Relaxed structures: P63/mmc Mg(0001) on Pnma CaSnO3(100)

10 cells of Mg(0001) on 2 of CaSnO3(100), with [1-100] along [001]; the film is strained by +1.3% and +0.4% in the plane and −0.3% along its normal. The learned potential PET-MAD placed the film on the substrate, for up to three pairs of terminations. DFT then relaxed up to 6 Å on each side of the interface, with the rest of the substrate held and the rest of the film rigid, and the same atoms of each slab alone.

The interface (Ca28Mg50O84Sn28), relaxed in r2SCAN+rVV10:
190
Lattice="5.5101 0 0 0 15.7708 0 0 0 44.8" pbc="T T F"
O 3.823 0.141 6.916
O 3.823 3.803 6.916
O 3.823 8.026 6.916
O 3.823 11.688 6.916
O 0.665 1.971 7.575
Ca 2.985 5.915 7.552
O 0.665 9.856 7.575
Ca 2.985 13.8 7.552
Ca 2.873 1.973 7.936
Ca 2.873 9.858 7.936
Sn 5.473 0.09 7.96
Sn 5.473 3.852 7.96
O 5.249 5.913 8.002
Sn 5.473 7.975 7.96
Sn 5.473 11.737 7.96
O 5.249 13.798 8.002
O 1.73 4.329 8.904
O 1.729 7.498 8.906
O 1.73 12.215 8.904
O 1.729 15.384 8.906
O 4.532 0.382 9.717
O 4.531 3.558 9.715
O 4.532 8.267 9.717
O 4.531 11.444 9.715
O 2.195 1.971 10.427
Ca 0.1 5.914 10.404
O 2.195 9.856 10.427
Ca 0.1 13.8 10.404
Sn 2.762 0.019 10.675
Sn 2.761 3.922 10.676
Sn 2.762 7.905 10.675
Sn 2.761 11.807 10.676
O 3.309 5.913 10.841
O 3.309 13.799 10.841
Ca 5.467 1.971 11.071
Ca 5.467 9.857 11.071
O 1.115 4.371 11.846
O 1.115 7.458 11.847
O 1.115 12.257 11.846
O 1.115 15.343 11.847
O 3.842 0.425 12.4
O 3.842 3.517 12.4
O 3.842 8.311 12.4
O 3.842 11.403 12.4
Ca 2.678 5.914 13.235
Ca 2.678 13.799 13.235
O 0.57 1.971 13.324
O 0.57 9.857 13.324
Sn 0 0 13.541
Sn 0 3.943 13.541
Sn 0 7.885 13.541
Sn 0 11.828 13.541
Ca 2.832 1.971 13.847
O 4.94 5.914 13.759
Ca 2.832 9.857 13.847
O 4.94 13.799 13.759
O 1.668 4.368 14.682
O 1.668 7.46 14.682
O 1.668 12.254 14.682
O 1.668 15.345 14.682
O 4.423 0.425 15.242
O 4.423 3.517 15.242
O 4.423 8.311 15.242
O 4.423 11.403 15.242
Ca 0.077 5.914 16.076
Ca 0.077 13.799 16.076
O 2.185 1.971 16.165
O 2.185 9.857 16.165
Sn 2.755 0 16.383
Sn 2.755 3.943 16.383
Sn 2.755 7.885 16.383
Sn 2.755 11.828 16.383
O 3.325 5.914 16.6
O 3.325 13.799 16.6
Ca 5.433 1.971 16.689
Ca 5.433 9.857 16.689
O 1.087 4.368 17.524
O 1.087 7.46 17.524
O 1.087 12.254 17.524
O 1.087 15.345 17.524
O 3.842 0.425 18.083
O 3.842 3.517 18.083
O 3.842 8.311 18.083
O 3.842 11.403 18.083
Ca 2.678 5.914 18.918
Ca 2.678 13.799 18.918
O 0.57 1.971 19.006
O 0.57 9.857 19.006
Sn 0 0 19.224
Sn 0 3.943 19.224
Sn 0 7.885 19.224
Sn 0 11.828 19.224
O 4.94 5.914 19.441
O 4.94 13.799 19.441
Ca 2.832 1.971 19.53
Ca 2.832 9.857 19.53
O 1.668 4.368 20.365
O 1.668 7.46 20.365
O 1.668 12.254 20.365
O 1.668 15.345 20.365
O 4.436 0.432 20.93
O 4.436 3.511 20.93
O 4.407 8.296 20.892
O 4.407 11.417 20.892
Ca 0.109 5.864 21.772
Ca 0.109 13.85 21.771
O 2.205 1.972 21.881
O 2.324 9.857 21.946
Sn 2.78 7.816 22.042
Sn 2.779 11.898 22.042
Sn 2.766 3.945 22.068
Ca 0.029 9.857 22.072
Sn 2.767 15.769 22.068
O 3.38 5.884 22.215
O 3.38 13.83 22.215
Ca 5.437 1.972 22.377
O 1.133 7.381 23.217
O 1.133 12.333 23.217
O 1.171 4.443 23.317
O 1.17 15.27 23.316
O 3.882 0.354 23.772
O 3.882 3.59 23.772
O 3.769 8.108 23.825
O 3.768 11.605 23.825
O 0.423 9.857 24.179
O 0.633 1.972 24.522
Ca 2.706 5.941 24.546
Ca 2.705 13.771 24.545
Ca 2.622 9.857 24.559
Sn 0.027 7.966 24.941
Sn 0.026 11.748 24.941
Sn 0.009 0.001 25.022
Ca 2.795 1.973 24.988
Sn 0.009 3.942 25.023
O 4.813 6 25.369
O 4.812 13.714 25.368
O 2.58 0.516 26.835
O 2.579 3.437 26.832
O 2.357 6.529 26.805
O 2.356 13.193 26.806
Mg 4.26 6.561 27.273
Mg 4.259 13.16 27.273
Mg 1.624 8.186 27.543
Mg 1.624 11.535 27.543
Mg 1.583 4.951 27.607
Mg 1.583 14.772 27.606
Mg 1.561 1.977 27.726
Mg 4.355 9.861 27.673
Mg 4.289 0.463 27.79
Mg 4.288 3.489 27.788
Mg 5.231 5.172 30.116
Mg 5.231 14.55 30.117
Mg 5.26 1.976 30.241
Mg 5.217 8.26 30.151
Mg 2.445 9.861 30.195
Mg 5.216 11.463 30.151
Mg 2.495 6.712 30.278
Mg 2.495 13.011 30.278
Mg 2.482 0.4 30.359
Mg 2.482 3.552 30.359
Mg 4.29 0.399 32.813
Mg 1.535 1.976 32.813
Mg 4.29 3.554 32.813
Mg 1.535 5.13 32.813
Mg 4.29 6.708 32.813
Mg 1.535 8.285 32.813
Mg 4.29 9.862 32.813
Mg 1.535 11.439 32.813
Mg 4.29 13.016 32.813
Mg 1.535 14.593 32.813
Mg 2.46 0.396 35.4
Mg 5.215 1.973 35.4
Mg 2.46 3.55 35.4
Mg 5.215 5.127 35.4
Mg 2.46 6.704 35.4
Mg 5.215 8.281 35.4
Mg 2.46 9.858 35.4
Mg 5.215 11.435 35.4
Mg 2.46 13.012 35.4
Mg 5.215 14.59 35.4
Mg 4.29 0.399 38.006
Mg 1.535 1.976 38.006
Mg 4.29 3.553 38.006
Mg 1.535 5.13 38.006
Mg 4.29 6.707 38.006
Mg 1.535 8.285 38.006
Mg 4.29 9.862 38.006
Mg 1.535 11.439 38.006
Mg 4.29 13.016 38.006
Mg 1.535 14.593 38.006

The strained slab of P63/mmc Mg(0001) alone (Mg50), relaxed in r2SCAN+rVV10:
50
Lattice="5.5101 0 0 0 15.7708 0 0 0 24" pbc="T T F"
Mg 4.308 0.399 6.814
Mg 1.553 1.976 6.811
Mg 4.308 3.554 6.813
Mg 1.553 5.132 6.81
Mg 4.309 6.708 6.811
Mg 1.552 8.284 6.809
Mg 4.308 9.861 6.81
Mg 1.553 11.439 6.809
Mg 4.309 13.014 6.811
Mg 1.554 14.591 6.81
Mg 2.482 0.396 9.419
Mg 5.237 1.973 9.414
Mg 2.482 3.55 9.417
Mg 5.239 5.128 9.415
Mg 2.485 6.704 9.415
Mg 5.238 8.282 9.417
Mg 2.482 9.858 9.416
Mg 5.238 11.435 9.417
Mg 2.485 13.012 9.415
Mg 5.239 14.589 9.415
Mg 4.307 0.398 11.997
Mg 1.552 1.975 11.997
Mg 4.307 3.552 11.997
Mg 1.552 5.129 11.997
Mg 4.307 6.706 11.997
Mg 1.552 8.283 11.997
Mg 4.307 9.86 11.997
Mg 1.552 11.437 11.997
Mg 4.307 13.014 11.997
Mg 1.552 14.591 11.997
Mg 2.477 0.394 14.584
Mg 5.232 1.971 14.584
Mg 2.477 3.548 14.584
Mg 5.232 5.125 14.584
Mg 2.477 6.702 14.584
Mg 5.232 8.28 14.584
Mg 2.477 9.857 14.584
Mg 5.232 11.434 14.584
Mg 2.477 13.011 14.584
Mg 5.232 14.588 14.584
Mg 4.307 0.398 17.191
Mg 1.552 1.975 17.191
Mg 4.307 3.552 17.191
Mg 1.552 5.129 17.191
Mg 4.307 6.706 17.191
Mg 1.552 8.283 17.191
Mg 4.307 9.86 17.191
Mg 1.552 11.437 17.191
Mg 4.307 13.014 17.191
Mg 1.552 14.591 17.191
